Relaxed structures from a DFT study of these cases:
- Fe on Mo's site in MoSi2 (I4/mmm)
- Fe on Si's site in MoSi2 (I4/mmm)

They can include metastable forms and reference structures, such as a clean host or a free molecule. Learned potentials proposed many of the starting structures, and made any amorphous part.

A periodic cell (FeMo74Si150, net moment 1.8 μB), relaxed in r2SCAN:
225
Lattice="-16.0086 0 0 0 16.0086 0 -8.0043 8.0043 -11.7282" pbc="T T T"
Si -22.437 9.581 -10.462
Si -9.581 9.581 -10.462
Si -22.437 22.437 -10.462
Si -9.581 22.437 -10.462
Si -19.211 9.608 -10.439
Si -16.009 9.605 -10.441
Si -12.806 9.608 -10.439
Si -22.409 12.806 -10.439
Si -19.212 12.805 -10.442
Si -16.009 12.807 -10.44
Si -12.805 12.805 -10.442
Si -9.608 12.806 -10.439
Si -22.412 16.009 -10.441
Si -19.21 16.009 -10.44
Si -16.009 16.009 -10.44
Si -12.807 16.009 -10.44
Si -9.605 16.009 -10.441
Si -22.409 19.211 -10.439
Si -19.212 19.212 -10.442
Si -16.009 19.21 -10.44
Si -12.805 19.212 -10.442
Si -9.608 19.211 -10.439
Si -19.211 22.409 -10.439
Si -16.009 22.412 -10.441
Si -12.806 22.409 -10.439
Si -20.808 8.004 -9.116
Si -17.61 8.004 -9.106
Si -14.407 8.004 -9.106
Si -11.209 8.004 -9.116
Si -8.004 8.004 -9.108
Si -20.816 11.201 -9.111
Si -17.609 11.206 -9.107
Si -14.408 11.206 -9.107
Si -11.201 11.201 -9.111
Si -8.004 11.209 -9.116
Si -20.811 14.408 -9.107
Si -17.61 14.407 -9.106
Si -14.407 14.407 -9.106
Si -11.206 14.408 -9.107
Si -8.004 14.407 -9.106
Si -20.811 17.609 -9.107
Si -17.61 17.61 -9.106
Si -14.407 17.61 -9.106
Si -11.206 17.609 -9.107
Si -8.004 17.61 -9.106
Si -20.816 20.816 -9.111
Si -17.609 20.811 -9.107
Si -14.408 20.811 -9.107
Si -11.201 20.816 -9.111
Si -8.004 20.808 -9.116
Mo -19.211 6.403 -7.818
Mo -16.009 6.403 -7.819
Mo -12.806 6.403 -7.818
Mo -9.6 6.409 -7.832
Mo -6.409 6.409 -7.832
Mo -19.211 9.605 -7.818
Mo -16.009 9.605 -7.819
Mo -12.806 9.605 -7.818
Mo -9.6 9.6 -7.832
Mo -6.409 9.6 -7.832
Mo -19.212 12.806 -7.82
Mo -16.009 12.808 -7.817
Mo -12.806 12.806 -7.82
Mo -9.605 12.806 -7.818
Mo -6.403 12.806 -7.818
Mo -19.209 16.009 -7.817
Mo -16.009 16.009 -7.814
Mo -12.808 16.009 -7.817
Mo -9.605 16.009 -7.819
Mo -6.403 16.009 -7.819
Mo -19.212 19.212 -7.82
Mo -16.009 19.209 -7.817
Mo -12.806 19.212 -7.82
Mo -9.605 19.211 -7.818
Mo -6.403 19.211 -7.818
Si -17.61 4.802 -6.531
Si -14.407 4.802 -6.531
Si -11.205 4.804 -6.533
Si -8.004 4.802 -6.533
Si -4.804 4.804 -6.533
Si -17.61 8.004 -6.531
Si -14.407 8.004 -6.531
Si -11.206 8.004 -6.533
Si -8.004 8.004 -6.533
Si -4.802 8.004 -6.533
Si -17.61 11.206 -6.531
Si -14.407 11.206 -6.531
Si -11.205 11.205 -6.533
Si -8.004 11.206 -6.533
Si -4.804 11.205 -6.533
Si -17.61 14.407 -6.528
Si -14.407 14.407 -6.528
Si -11.206 14.407 -6.531
Si -8.004 14.407 -6.531
Si -4.802 14.407 -6.531
Si -17.61 17.61 -6.528
Si -14.407 17.61 -6.528
Si -11.206 17.61 -6.531
Si -8.004 17.61 -6.531
Si -4.802 17.61 -6.531
Si -19.211 6.403 -5.198
Si -16.009 6.403 -5.197
Si -12.806 6.403 -5.198
Si -9.605 6.403 -5.2
Si -6.403 6.403 -5.2
Si -19.211 9.606 -5.198
Si -16.009 9.606 -5.197
Si -12.806 9.606 -5.198
Si -9.605 9.605 -5.2
Si -6.403 9.605 -5.2
Si -19.209 12.808 -5.195
Si -16.009 12.807 -5.195
Si -12.808 12.808 -5.195
Si -9.606 12.806 -5.198
Si -6.403 12.806 -5.198
Si -19.211 16.009 -5.195
Si -16.009 16.009 -5.195
Si -12.807 16.009 -5.195
Si -9.606 16.009 -5.197
Si -6.403 16.009 -5.197
Si -19.209 19.209 -5.195
Si -16.009 19.211 -5.195
Si -12.808 19.209 -5.195
Si -9.606 19.211 -5.198
Si -6.403 19.211 -5.198
Mo -17.609 4.802 -3.91
Mo -14.408 4.802 -3.91
Mo -11.207 4.801 -3.908
Mo -8.004 4.804 -3.912
Mo -4.801 4.801 -3.908
Mo -17.61 8.004 -3.909
Mo -14.408 8.004 -3.909
Mo -11.205 8.004 -3.912
Mo -8.004 8.004 -3.914
Mo -4.804 8.004 -3.912
Mo -17.609 11.207 -3.91
Mo -14.408 11.207 -3.91
Mo -11.207 11.207 -3.908
Mo -8.004 11.205 -3.912
Mo -4.801 11.207 -3.908
Mo -17.604 14.413 -3.897
Mo -14.413 14.413 -3.897
Mo -11.207 14.408 -3.91
Mo -8.004 14.408 -3.909
Mo -4.802 14.408 -3.91
Mo -17.604 17.604 -3.897
Mo -14.413 17.604 -3.897
Mo -11.207 17.609 -3.91
Mo -8.004 17.61 -3.909
Mo -4.802 17.609 -3.91
Si -16.009 3.205 -2.612
Si -12.812 3.197 -2.618
Si -9.605 3.202 -2.621
Si -6.403 3.202 -2.621
Si -3.197 3.197 -2.618
Si -16.009 6.403 -2.622
Si -12.807 6.403 -2.621
Si -9.606 6.403 -2.622
Si -6.403 6.403 -2.622
Si -3.202 6.403 -2.621
Si -16.009 9.606 -2.622
Si -12.807 9.605 -2.621
Si -9.606 9.606 -2.622
Si -6.403 9.606 -2.622
Si -3.202 9.605 -2.621
Si -16.009 12.804 -2.612
Si -12.812 12.812 -2.618
Si -9.605 12.807 -2.621
Si -6.403 12.807 -2.621
Si -3.197 12.812 -2.618
Si -16.009 16.009 -2.62
Si -12.804 16.009 -2.612
Si -9.606 16.009 -2.622
Si -6.403 16.009 -2.622
Si -3.205 16.009 -2.612
Si -14.432 1.576 -1.266
Si -11.207 1.604 -1.29
Si -8.004 1.601 -1.288
Si -4.802 1.604 -1.29
Si -1.576 1.576 -1.266
Si -14.405 4.802 -1.29
Si -11.208 4.801 -1.286
Si -8.004 4.802 -1.288
Si -4.801 4.801 -1.286
Si -1.604 4.802 -1.29
Si -14.408 8.004 -1.288
Si -11.206 8.004 -1.288
Si -8.004 8.004 -1.288
Si -4.802 8.004 -1.288
Si -1.601 8.004 -1.288
Si -14.405 11.207 -1.29
Si -11.208 11.208 -1.286
Si -8.004 11.206 -1.288
Si -4.801 11.208 -1.286
Si -1.604 11.207 -1.29
Si -14.432 14.432 -1.266
Si -11.207 14.405 -1.29
Si -8.004 14.408 -1.288
Si -4.802 14.405 -1.29
Si -1.576 14.432 -1.266
Mo -12.799 0 0
Mo -9.61 0 0
Mo -6.399 0 0
Mo -3.21 0 0
Fe 0 0 0
Mo -12.811 3.198 0
Mo -9.604 3.202 0
Mo -6.404 3.202 0
Mo -3.198 3.198 0
Mo 0 3.21 0
Mo -12.807 6.404 0
Mo -9.605 6.404 0
Mo -6.404 6.404 0
Mo -3.202 6.404 0
Mo 0 6.399 0
Mo -12.807 9.604 0
Mo -9.605 9.605 0
Mo -6.404 9.605 0
Mo -3.202 9.604 0
Mo 0 9.61 0
Mo -12.811 12.811 0
Mo -9.604 12.807 0
Mo -6.404 12.807 0
Mo -3.198 12.811 0
Mo 0 12.799 0

A periodic cell (FeMo75Si149, net moment 4.7 μB), relaxed in r2SCAN:
225
Lattice="-16.0086 0 0 0 16.0086 0 -8.0043 8.0043 -11.7282" pbc="T T T"
Mo -23.986 8.031 -11.702
Mo -11.233 8.031 -11.702
Mo -23.986 20.784 -11.702
Mo -11.233 20.784 -11.702
Si -9.605 22.412 -10.48
Si -22.41 9.608 -10.436
Si -19.212 9.604 -10.44
Si -16.007 9.604 -10.44
Si -12.809 9.608 -10.436
Si -9.605 9.608 -10.433
Si -22.413 12.805 -10.44
Si -19.211 12.806 -10.441
Si -16.008 12.806 -10.441
Si -12.806 12.805 -10.44
Si -9.605 12.805 -10.44
Si -22.413 16.01 -10.44
Si -19.211 16.009 -10.441
Si -16.008 16.009 -10.441
Si -12.806 16.01 -10.44
Si -9.605 16.01 -10.44
Si -22.41 19.208 -10.436
Si -19.212 19.211 -10.44
Si -16.007 19.211 -10.44
Si -12.809 19.208 -10.436
Si -9.605 19.208 -10.433
Si -22.409 22.412 -10.433
Si -19.212 22.412 -10.44
Si -16.007 22.412 -10.44
Si -12.809 22.412 -10.433
Si -20.811 8.004 -9.105
Si -17.609 8.004 -9.107
Si -14.407 8.004 -9.105
Si -11.205 8.003 -9.106
Si -8.006 8.003 -9.106
Si -20.811 11.206 -9.107
Si -17.609 11.205 -9.109
Si -14.408 11.206 -9.107
Si -11.206 11.206 -9.105
Si -8.004 11.206 -9.105
Si -20.813 14.408 -9.109
Si -17.609 14.408 -9.109
Si -14.406 14.408 -9.109
Si -11.206 14.408 -9.107
Si -8.005 14.408 -9.107
Si -20.811 17.609 -9.107
Si -17.609 17.611 -9.109
Si -14.408 17.609 -9.107
Si -11.206 17.61 -9.105
Si -8.004 17.61 -9.105
Si -20.811 20.811 -9.105
Si -17.609 20.812 -9.107
Si -14.407 20.811 -9.105
Si -11.205 20.813 -9.106
Si -8.006 20.813 -9.106
Mo -19.21 6.403 -7.818
Mo -16.009 6.403 -7.818
Mo -12.809 6.403 -7.812
Mo -9.605 6.403 -7.824
Mo -6.402 6.403 -7.812
Mo -19.21 9.604 -7.82
Mo -16.009 9.604 -7.82
Mo -12.809 9.607 -7.814
Mo -9.605 9.607 -7.812
Mo -6.401 9.607 -7.814
Mo -19.212 12.805 -7.825
Mo -16.007 12.805 -7.825
Mo -12.806 12.807 -7.82
Mo -9.605 12.807 -7.818
Mo -6.404 12.807 -7.82
Mo -19.212 16.01 -7.825
Mo -16.007 16.01 -7.825
Mo -12.806 16.008 -7.82
Mo -9.605 16.008 -7.818
Mo -6.404 16.008 -7.82
Mo -19.21 19.211 -7.82
Mo -16.009 19.211 -7.82
Mo -12.809 19.208 -7.814
Mo -9.605 19.209 -7.812
Mo -6.401 19.208 -7.814
Si -17.609 4.802 -6.53
Si -14.408 4.802 -6.529
Si -11.206 4.802 -6.53
Si -8.004 4.802 -6.53
Si -4.802 4.802 -6.529
Si -17.609 8.005 -6.53
Si -14.408 8.005 -6.529
Si -11.206 8.005 -6.53
Si -8.004 8.005 -6.53
Si -4.802 8.005 -6.529
Si -17.609 11.207 -6.533
Si -14.408 11.207 -6.531
Si -11.206 11.206 -6.529
Si -8.004 11.206 -6.529
Si -4.802 11.207 -6.531
Si -17.609 14.408 -6.538
Si -14.408 14.408 -6.533
Si -11.207 14.408 -6.53
Si -8.004 14.408 -6.53
Si -4.802 14.408 -6.533
Si -17.609 17.609 -6.533
Si -14.408 17.609 -6.531
Si -11.206 17.609 -6.529
Si -8.004 17.609 -6.529
Si -4.802 17.609 -6.531
Si -19.21 6.403 -5.197
Si -16.009 6.403 -5.197
Si -12.808 6.403 -5.196
Si -9.605 6.403 -5.199
Si -6.402 6.403 -5.196
Si -19.209 9.605 -5.198
Si -16.009 9.605 -5.198
Si -12.809 9.608 -5.196
Si -9.605 9.606 -5.196
Si -6.401 9.608 -5.196
Si -19.213 12.805 -5.202
Si -16.006 12.805 -5.202
Si -12.807 12.808 -5.198
Si -9.605 12.808 -5.197
Si -6.404 12.808 -5.198
Si -19.213 16.011 -5.202
Si -16.006 16.011 -5.202
Si -12.807 16.008 -5.198
Si -9.605 16.008 -5.197
Si -6.404 16.008 -5.198
Si -19.209 19.21 -5.198
Si -16.009 19.21 -5.198
Si -12.809 19.208 -5.196
Si -9.605 19.209 -5.196
Si -6.401 19.208 -5.196
Mo -17.609 14.408 -3.955
Mo -17.609 4.804 -3.909
Mo -14.408 4.802 -3.909
Mo -11.206 4.803 -3.908
Mo -8.004 4.803 -3.908
Mo -4.802 4.802 -3.909
Mo -17.609 8.003 -3.909
Mo -14.408 8.004 -3.909
Mo -11.206 8.004 -3.908
Mo -8.004 8.004 -3.908
Mo -4.802 8.004 -3.909
Mo -17.609 11.196 -3.918
Mo -14.409 11.207 -3.91
Mo -11.206 11.207 -3.909
Mo -8.004 11.207 -3.909
Mo -4.801 11.207 -3.91
Mo -14.398 14.408 -3.918
Mo -11.204 14.408 -3.909
Mo -8.006 14.408 -3.909
Mo -4.812 14.408 -3.918
Mo -17.609 17.619 -3.918
Mo -14.409 17.608 -3.91
Mo -11.206 17.609 -3.909
Mo -8.004 17.609 -3.909
Mo -4.801 17.608 -3.91
Si -16.012 3.196 -2.619
Si -12.808 3.2 -2.621
Si -9.605 3.201 -2.621
Si -6.402 3.2 -2.621
Si -3.198 3.196 -2.619
Si -16.01 6.403 -2.62
Si -12.808 6.403 -2.621
Si -9.605 6.403 -2.621
Si -6.402 6.403 -2.621
Si -3.201 6.403 -2.62
Si -16.012 9.61 -2.619
Si -12.808 9.606 -2.621
Si -9.605 9.606 -2.621
Si -6.402 9.606 -2.621
Si -3.198 9.61 -2.619
Si -16.033 12.831 -2.616
Si -12.812 12.81 -2.619
Si -9.605 12.808 -2.62
Si -6.398 12.81 -2.619
Si -3.177 12.831 -2.616
Si -16.033 15.984 -2.616
Si -12.812 16.005 -2.619
Si -9.605 16.008 -2.62
Si -6.398 16.005 -2.619
Si -3.177 15.984 -2.616
Si -14.409 1.599 -1.291
Si -11.208 1.599 -1.288
Si -8.003 1.599 -1.288
Si -4.801 1.599 -1.291
Si -1.601 1.571 -1.287
Si -14.41 4.801 -1.288
Si -11.207 4.802 -1.289
Si -8.004 4.802 -1.289
Si -4.801 4.801 -1.288
Si -1.601 4.8 -1.288
Si -14.41 8.006 -1.288
Si -11.207 8.005 -1.289
Si -8.004 8.005 -1.289
Si -4.801 8.006 -1.288
Si -1.601 8.007 -1.288
Si -14.409 11.208 -1.291
Si -11.208 11.208 -1.288
Si -8.003 11.208 -1.288
Si -4.801 11.208 -1.291
Si -1.601 11.236 -1.287
Si -14.437 14.408 -1.287
Si -11.209 14.408 -1.288
Si -8.001 14.408 -1.288
Si -4.773 14.408 -1.287
Fe -1.601 14.408 -1.304
Mo -12.805 0 0.001
Mo -9.605 0 0
Mo -6.406 0 0.001
Mo -12.806 3.203 0
Mo -9.605 3.201 -0.001
Mo -6.404 3.203 0
Mo -3.201 3.204 0.001
Mo 0 3.204 0.001
Mo -12.808 6.403 -0.001
Mo -9.605 6.403 -0.002
Mo -6.403 6.403 -0.001
Mo -3.201 6.403 0
Mo 0 6.403 0
Mo -12.806 9.604 0
Mo -9.605 9.606 -0.001
Mo -6.404 9.604 0
Mo -3.201 9.603 0.001
Mo 0 9.603 0.001
Mo -12.805 12.807 0.001
Mo -9.605 12.807 0
Mo -6.406 12.807 0.001
